Relaxed structures: In0.1875Al0.6875Ga0.125P/Al0.125Ga0.875As0.3125P0.6875 on GaAs(001)

Each layer is strained to the substrate's lattice, and an alloy is one quasirandom cell.

Bulk In0.1875Al0.6875Ga0.125P, strained in its (001) plane (11 Al, 2 Ga, 3 In and 16 P atoms), relaxed in r2SCAN+rVV10:
32
Lattice="7.9917 0 0 0 7.9917 0 0 0 10.8329" pbc="T T T"
Al 4.026 4.027 0.676
Al 7.964 4.03 0.675
Al 4.028 7.961 0.677
In 7.959 7.959 0.677
P 1.998 4.096 1.946
P 2.096 7.894 2.029
P 5.995 4.011 2.057
P 5.893 7.986 2.141
In 2.013 2.017 3.408
Al 5.978 2.014 3.421
Al 2.014 5.979 3.402
Al 5.979 5.983 3.41
P 4.007 5.98 4.742
P 7.981 5.991 4.714
P 7.899 1.996 4.823
P 4.091 2.005 4.854
Al 4.024 4.025 6.095
Al 7.959 4.025 6.09
Al 4.025 7.956 6.098
Ga 7.96 7.957 6.095
P 2.005 4.09 7.335
P 5.981 4.006 7.445
P 1.997 7.899 7.365
P 5.992 7.98 7.473
In 2.017 2.013 8.779
Al 5.979 2.014 8.785
Ga 2.012 5.979 8.764
Al 5.982 5.978 8.774
P 7.984 5.896 10.049
P 4.009 5.994 10.13
P 4.096 1.997 10.241
P 7.895 2.097 10.157

Bulk Al0.125Ga0.875As0.3125P0.6875, strained in its (001) plane (2 Al, 5 As, 14 Ga and 11 P atoms), relaxed in r2SCAN+rVV10:
32
Lattice="7.9917 0 0 0 7.9917 0 0 0 10.7401" pbc="T T T"
Ga 3.993 0.003 0.589
Al 3.95 3.994 0.621
Ga 0.005 7.946 0.635
Ga 0.047 4.04 0.671
As 5.98 0 2.015
P 2.015 3.998 2.013
As 5.979 3.995 2.007
As 2.014 7.99 2.019
Ga 2 2.043 3.394
Ga 5.994 2.002 3.43
Ga 2.049 5.948 3.371
Ga 5.944 5.989 3.405
P 0.008 2.006 4.734
P 3.989 2.006 4.735
As 0.008 5.987 4.735
P 3.988 5.985 4.738
Ga 3.988 7.987 6.044
Ga 0.006 0.044 6.086
Ga 0 3.953 6.1
Ga 3.995 4 6.056
P 2.01 0.002 7.381
P 5.98 0 7.382
P 2.011 3.994 7.385
P 5.979 3.995 7.387
Ga 2.047 1.996 8.681
Al 5.942 2.001 8.687
Ga 1.999 5.996 8.701
Ga 5.993 5.989 8.709
As 0.006 2.005 10.032
P 3.989 2.005 10.036
P 0.008 5.986 10.03
P 3.989 5.989 10.031

A superlattice of the two layers (20 Al, 9 As, 23 Ga, 5 In and 39 P atoms), relaxed in r2SCAN:
96
Lattice="7.9917 0 0 0 7.9917 0 0 0 32.3642" pbc="T T T"
In 7.983 0.028 0.703
Al 4.012 4.001 0.699
Al 7.976 3.967 0.727
Al 4.005 7.985 0.681
P 2.004 4.083 1.987
P 5.889 0.015 2.126
P 5.987 3.973 2.067
P 2.105 7.899 2.065
In 2.023 2.012 3.447
Al 5.97 2.002 3.445
Al 2.014 5.977 3.418
Al 5.978 5.982 3.384
P 4.017 5.979 4.736
P 7.971 5.989 4.705
P 7.895 1.991 4.832
P 4.097 2 4.882
Al 4.029 4.029 6.096
Al 7.955 4.025 6.086
Al 4.028 7.947 6.1
Ga 7.954 7.95 6.091
P 2.004 4.091 7.325
P 5.984 4.006 7.441
P 1.995 7.894 7.354
P 5.992 7.976 7.468
In 2.017 2.009 8.766
Al 5.981 2.011 8.771
Ga 2.012 5.979 8.75
Al 5.984 5.977 8.761
P 7.983 5.898 10.026
P 7.893 2.093 10.142
P 4.013 5.995 10.107
P 4.1 1.993 10.223
Al 4.029 4.03 11.475
Al 7.96 4.034 11.476
Al 4.036 7.956 11.49
In 7.95 7.953 11.492
P 1.999 4.103 12.726
P 2.098 7.889 12.823
P 5.993 4.023 12.854
P 5.892 7.975 12.969
In 2.01 2.023 14.172
Al 5.978 2.031 14.205
Al 2.017 5.974 14.186
Al 5.974 5.968 14.242
P 0.015 5.982 15.513
P 4.082 2.028 15.608
P 7.905 2.011 15.583
P 3.978 5.964 15.555
Ga 4.005 7.989 16.843
Ga 7.981 7.978 16.844
Ga 0.027 4.011 16.892
Al 3.961 4 16.911
As 2.001 0.013 18.235
P 1.994 3.984 18.247
As 5.991 4.005 18.271
As 5.989 7.983 18.262
Ga 1.995 2.041 19.633
Ga 2.035 5.952 19.586
Ga 5.996 2 19.665
Ga 5.953 5.993 19.658
P 0.006 2.005 20.971
P 3.989 2.006 20.964
As 0.015 5.992 20.976
P 3.978 5.987 20.958
Ga 0.009 0.046 22.317
Ga 0.002 3.954 22.329
Ga 3.992 4.003 22.282
Ga 3.986 7.986 22.268
P 2.009 0.004 23.605
P 5.982 0 23.604
P 2.011 3.995 23.614
P 5.979 3.997 23.614
Ga 2.047 1.994 24.903
Al 5.946 1.999 24.908
Ga 1.999 6.001 24.922
Ga 5.994 5.993 24.931
P 3.989 1.996 26.246
P 3.989 6 26.245
As 0.008 2.004 26.257
P 0.009 5.992 26.256
Al 3.949 3.993 27.543
Ga 3.991 0.006 27.558
Ga 0.052 4.043 27.63
Ga 0.007 7.948 27.607
P 2.038 4.002 28.95
As 5.959 3.991 28.928
As 5.978 0.01 28.983
As 2.017 7.991 28.996
Ga 2.019 2.064 30.346
Ga 2.074 5.934 30.334
Ga 5.921 5.973 30.331
Ga 5.976 2.027 30.384
P 0.01 2.107 31.644
As 7.982 5.888 31.62
P 3.987 2.01 31.733
P 4.011 5.982 31.729
